Relaxed structures: P-3m1 Ho2O2Se(01-11) on P63/m Si3N4(10-10)

3 cells of Ho2O2Se(01-11) on 4 of Si3N4(10-10), with [10-1-1] along [1-216]; the film is strained by +2.1% and +1.3% in the plane and −1.1% along its normal. The learned potential PET-MAD placed the film on the substrate, for up to three pairs of terminations. DFT then relaxed up to 6 Å on each side of the interface, with the rest of the substrate held and the rest of the film rigid, and the same atoms of each slab alone.

The interface (42 Ho, 96 N, 42 O, 21 Se and 72 Si atoms), relaxed in r2SCAN+rVV10:
273
Lattice="5.8054 7.5971 0 -5.8054 7.5971 0 0 0 51.84" pbc="T T F"
N -0.723 3.792 6.641
N 2.179 3.792 6.641
N -0.723 11.389 6.641
N 2.18 11.389 6.641
N -3.63 6.566 6.759
N -0.727 6.566 6.759
N 2.175 6.566 6.759
Si -5.082 7.366 6.82
Si -2.179 7.366 6.82
Si 0.724 7.366 6.82
Si 3.627 7.366 6.82
N -0.727 14.164 6.759
N 0.725 1.39 6.942
N -2.178 8.987 6.942
N 0.725 8.987 6.942
N 3.628 8.987 6.942
Si -0.726 2.332 7.347
Si -3.629 9.929 7.347
Si -0.726 9.929 7.347
Si 2.177 9.929 7.347
Si -3.628 5.009 7.715
Si -0.725 5.009 7.715
Si 2.178 5.009 7.715
Si -0.725 12.606 7.715
N -2.177 5.274 8.67
N 0.726 5.274 8.67
N 3.629 5.274 8.67
N 0.726 12.871 8.67
N -0.725 2.349 9.104
N -3.628 9.946 9.104
N -0.725 9.946 9.104
N 2.177 9.946 9.104
Si 0.726 2.409 10.046
Si -2.177 10.006 10.046
Si 0.726 10.006 10.046
Si 3.629 10.006 10.046
Si -2.179 5.399 10.406
Si 0.724 5.399 10.406
Si 3.627 5.399 10.406
Si 0.724 12.996 10.406
N -3.63 6.233 10.849
N -0.728 6.233 10.849
N 2.175 6.233 10.849
N -0.728 13.831 10.849
N 0.725 1.015 11.065
N -2.177 3.803 11.071
N 0.725 3.803 11.071
N -2.177 8.612 11.065
N 0.725 8.612 11.065
N 3.628 8.612 11.065
N -2.177 11.4 11.071
N 0.725 11.4 11.071
Si -3.628 7.812 11.557
Si -0.726 7.812 11.557
Si 2.177 7.812 11.557
Si 5.08 7.812 11.557
Si -2.177 3.583 12.793
Si 0.726 3.583 12.793
Si -2.177 11.18 12.793
Si 0.726 11.18 12.793
N -0.726 2.776 13.293
N -3.628 7.597 13.272
N -0.726 7.597 13.272
N 2.177 7.597 13.272
N 5.08 7.597 13.272
N -3.628 10.373 13.293
N -0.726 10.373 13.293
N 2.177 10.373 13.293
N -2.177 5.169 13.493
N 0.726 5.169 13.493
N 3.628 5.169 13.493
N 0.726 12.766 13.493
Si -3.628 6.005 13.943
Si -0.726 6.005 13.943
Si 2.177 6.005 13.943
Si -0.726 13.602 13.943
Si -0.726 1.377 14.315
Si -3.628 8.974 14.315
Si -0.726 8.974 14.315
Si 2.177 8.974 14.315
N 0.726 1.406 15.264
N -2.177 9.003 15.264
N 0.726 9.003 15.264
N 3.628 9.003 15.264
N -3.628 6.191 15.666
N -0.726 6.191 15.666
N 2.177 6.191 15.666
N -0.726 13.788 15.666
Si -2.177 6.22 16.614
Si 0.726 6.22 16.614
Si 3.628 6.22 16.614
Si 0.726 13.817 16.614
Si 0.726 1.592 16.987
Si -2.177 9.189 16.987
Si 0.726 9.189 16.987
Si 3.628 9.189 16.987
N -0.726 2.428 17.436
N -3.628 10.025 17.436
N -0.726 10.025 17.436
N 2.177 10.025 17.436
N -2.177 4.821 17.637
N 0.726 4.821 17.637
N 3.628 4.821 17.637
N 0.726 12.418 17.637
N -5.08 7.597 17.658
N -2.177 7.597 17.658
N 0.726 7.597 17.658
N 3.628 7.597 17.658
Si -0.726 4.014 18.137
Si 2.177 4.014 18.137
Si -0.726 11.611 18.137
Si 2.177 11.611 18.137
Si -5.08 7.382 19.372
Si -2.177 7.382 19.372
Si 0.726 7.382 19.372
Si 3.628 7.382 19.372
N -0.735 3.83 19.841
N 2.177 3.841 19.825
N -0.716 11.427 19.841
N -3.628 6.587 19.947
N -0.731 6.584 19.919
N 2.177 6.586 19.914
N 2.177 11.407 19.858
N -0.72 14.181 19.919
N 0.722 1.393 20.022
N -2.174 8.991 20.022
N 0.727 8.982 20.016
N 3.627 8.982 20.016
Si -3.628 9.841 20.424
Si -0.741 2.228 20.461
Si -0.71 9.826 20.461
Si 2.177 9.798 20.491
Si 2.177 5.172 20.943
Si -3.628 5.143 20.959
Si -0.731 5.168 20.952
Si -0.719 12.765 20.952
N 0.721 5.158 21.902
N 3.633 5.158 21.902
N -2.186 5.177 21.95
N 0.735 12.775 21.95
N -3.628 10.137 22.11
N -0.767 2.486 22.154
N 2.177 9.948 22.2
N -0.684 10.083 22.154
Si 0.721 2.444 23.022
Si -2.173 10.041 23.021
Si 0.724 9.94 23.147
Si 3.63 9.94 23.148
Si -3.628 7.48 23.371
N -5.057 8.293 23.358
N -2.2 8.293 23.357
Si -2.15 5.021 23.746
Si 0.73 5.096 23.674
Si 3.624 5.096 23.674
Si 0.698 12.618 23.746
N 0.66 8.325 23.837
N 3.694 8.325 23.838
N -0.721 5.965 24.14
N 2.177 5.985 24.073
N -0.731 13.562 24.14
N -3.628 5.988 24.154
Si -0.871 7.66 24.244
Si 5.225 7.66 24.244
N 0.69 3.509 24.324
N -2.141 11.105 24.324
N -2.23 3.472 24.403
Si 2.177 7.66 24.352
N 0.778 11.069 24.403
O -0.049 0.533 25.765
O -1.403 8.131 25.765
O 2.176 8.091 25.969
Ho 2.177 10.533 26.479
Ho 0.204 2.854 26.567
Ho -1.656 10.451 26.567
Ho -3.629 7.231 26.722
Se 2.176 5.086 27.026
Se -1.706 5.151 27.012
Ho 0.295 7.262 26.978
Ho 4.058 7.262 26.978
Se 0.254 12.748 27.012
O -3.629 9.378 27.25
O 4.083 9.413 27.55
O 0.269 9.413 27.551
O -3.629 7.029 28.881
O 0.236 6.969 29.077
O 4.116 6.97 29.077
Se 0.243 3.662 29.689
Ho -1.725 5.985 29.696
Ho 2.176 5.962 29.727
Se -1.696 11.259 29.689
Se 2.176 11.302 29.731
Ho 0.272 13.582 29.696
Ho -3.629 9.054 29.845
Ho 0.247 9.088 29.873
Ho 4.106 9.088 29.873
O 0.283 0.453 30.615
O -1.736 8.05 30.615
O 2.176 8.063 30.625
O -1.694 5.506 31.852
O 2.176 5.506 31.852
O 0.241 13.103 31.852
Ho 0.241 4.524 32.564
Ho -1.694 12.121 32.564
Ho 2.176 12.121 32.564
Se -1.694 2.237 32.691
Se -3.629 9.834 32.691
Se 0.241 9.834 32.691
Ho -5.564 7.548 32.819
Ho -1.694 7.548 32.819
Ho 2.176 7.548 32.819
O -3.629 6.565 33.531
O 0.241 6.565 33.531
O 4.111 6.565 33.531
O 0.241 4.052 34.771
O -1.694 11.649 34.771
O 2.176 11.649 34.771
Ho -1.694 3.069 35.484
Ho 2.176 3.069 35.484
Ho 0.241 10.666 35.484
Se 0.241 0.783 35.611
Se -1.694 8.38 35.611
Se 2.176 8.38 35.611
Ho -3.629 6.093 35.738
Ho 0.241 6.093 35.738
Ho 4.112 6.093 35.738
O -1.694 5.11 36.451
O 2.176 5.11 36.451
O 0.241 12.707 36.451
O -1.694 2.597 37.691
O -3.629 10.194 37.691
O 0.241 10.194 37.691
Ho 0.241 1.615 38.404
Ho -1.694 9.212 38.404
Ho 2.176 9.212 38.404
Se -3.629 6.925 38.531
Se 0.241 6.925 38.531
Se 4.111 6.925 38.531
Ho -1.694 4.638 38.658
Ho 2.176 4.638 38.658
Ho 0.241 12.236 38.658
O 0.241 3.656 39.37
O -1.694 11.253 39.37
O 2.176 11.253 39.37
O 0.243 1.165 40.634
O -1.692 8.762 40.634
O 2.178 8.762 40.634
Ho -3.627 7.77 41.309
Ho 0.243 7.77 41.309
Ho 4.113 7.77 41.309
Se -1.694 5.466 41.45
Se 2.176 5.466 41.45
Se 0.241 13.063 41.45
Ho 0.241 3.209 41.657
Ho -1.694 10.806 41.657
Ho 2.176 10.806 41.657
O -1.692 2.214 42.358
O -3.627 9.811 42.358
O 0.243 9.811 42.358
O -3.629 7.238 43.462
O 0.241 7.238 43.462
O 4.112 7.238 43.462
Ho -1.695 6.294 44.179
Ho 2.175 6.294 44.179
Ho 0.24 13.892 44.179
Ho -3.631 9.255 44.538
Ho 0.24 9.255 44.538
Ho 4.11 9.255 44.538
Se 0.242 4.055 44.654
Se -1.693 11.652 44.654
Se 2.177 11.652 44.654
O 0.24 0.686 45.096
O -1.695 8.283 45.096
O 2.175 8.283 45.096

The strained slab of P-3m1 Ho2O2Se(01-11) alone (42 Ho, 42 O and 21 Se atoms), relaxed in r2SCAN+rVV10:
105
Lattice="5.8054 7.5971 0 -5.8054 7.5971 0 0 0 32" pbc="T T F"
O 0.24 0.876 6.632
O -1.695 8.473 6.632
O 2.175 8.473 6.632
Se -1.695 5.116 7.036
Se 2.175 5.116 7.036
Se 0.24 12.713 7.036
Ho -3.631 7.528 7.16
Ho 0.24 7.528 7.16
Ho 4.11 7.528 7.16
Ho 0.24 2.871 7.51
Ho -1.696 10.468 7.51
Ho 2.175 10.468 7.51
O -3.631 9.533 8.211
O 0.24 9.533 8.211
O 4.11 9.533 8.211
O -3.63 6.961 9.313
O 0.24 6.961 9.313
O 4.11 6.961 9.313
Ho -1.695 5.972 9.99
Ho 2.175 5.972 9.99
Ho 0.24 13.569 9.99
Se 0.24 3.71 10.194
Se -1.695 11.307 10.194
Se 2.175 11.307 10.194
Ho -3.63 8.992 10.337
Ho 0.24 8.992 10.337
Ho 4.11 8.992 10.337
O 0.24 0.412 11.003
O -1.695 8.009 11.003
O 2.175 8.009 11.003
O -1.695 5.517 12.241
O 2.175 5.517 12.241
O 0.24 13.114 12.241
Ho 0.24 4.534 12.954
Ho -1.695 12.132 12.954
Ho 2.175 12.132 12.954
Se -1.696 2.248 13.081
Se -3.631 9.845 13.081
Se 0.24 9.845 13.081
Ho -5.566 7.559 13.208
Ho -1.695 7.559 13.208
Ho 2.175 7.559 13.208
O -3.63 6.576 13.921
O 0.24 6.576 13.921
O 4.11 6.576 13.921
O 0.24 4.062 15.161
O -1.695 11.659 15.161
O 2.175 11.659 15.161
Ho -1.695 3.08 15.873
Ho 2.175 3.08 15.873
Ho 0.24 10.677 15.873
Se 0.24 0.793 16.001
Se -1.695 8.39 16.001
Se 2.175 8.39 16.001
Ho -3.63 6.104 16.128
Ho 0.24 6.104 16.128
Ho 4.11 6.104 16.128
O -1.695 5.121 16.84
O 2.175 5.121 16.84
O 0.24 12.718 16.84
O -1.695 2.608 18.081
O -3.63 10.205 18.081
O 0.24 10.205 18.081
Ho 0.24 1.625 18.793
Ho -1.695 9.222 18.793
Ho 2.175 9.222 18.793
Se -3.631 6.936 18.92
Se 0.24 6.936 18.92
Se 4.11 6.936 18.92
Ho -1.695 4.649 19.048
Ho 2.175 4.649 19.048
Ho 0.24 12.246 19.048
O 0.24 3.666 19.76
O -1.695 11.263 19.76
O 2.175 11.263 19.76
O 0.242 1.175 21.023
O -1.693 8.773 21.023
O 2.177 8.773 21.023
Ho -3.628 7.781 21.699
Ho 0.242 7.781 21.699
Ho 4.112 7.781 21.699
Se -1.696 5.477 21.84
Se 2.175 5.477 21.84
Se 0.24 13.074 21.84
Ho 0.24 3.219 22.047
Ho -1.695 10.816 22.047
Ho 2.175 10.816 22.047
O -1.694 2.224 22.747
O -3.629 9.821 22.747
O 0.242 9.821 22.747
O -3.63 7.249 23.851
O 0.24 7.249 23.851
O 4.11 7.249 23.851
Ho -1.696 6.305 24.569
Ho 2.174 6.305 24.569
Ho 0.239 13.902 24.569
Ho -3.632 9.266 24.928
Ho 0.238 9.266 24.928
Ho 4.109 9.266 24.928
Se 0.24 4.066 25.043
Se -1.695 11.663 25.043
Se 2.175 11.663 25.043
O 0.239 0.697 25.485
O -1.696 8.294 25.485
O 2.174 8.294 25.485
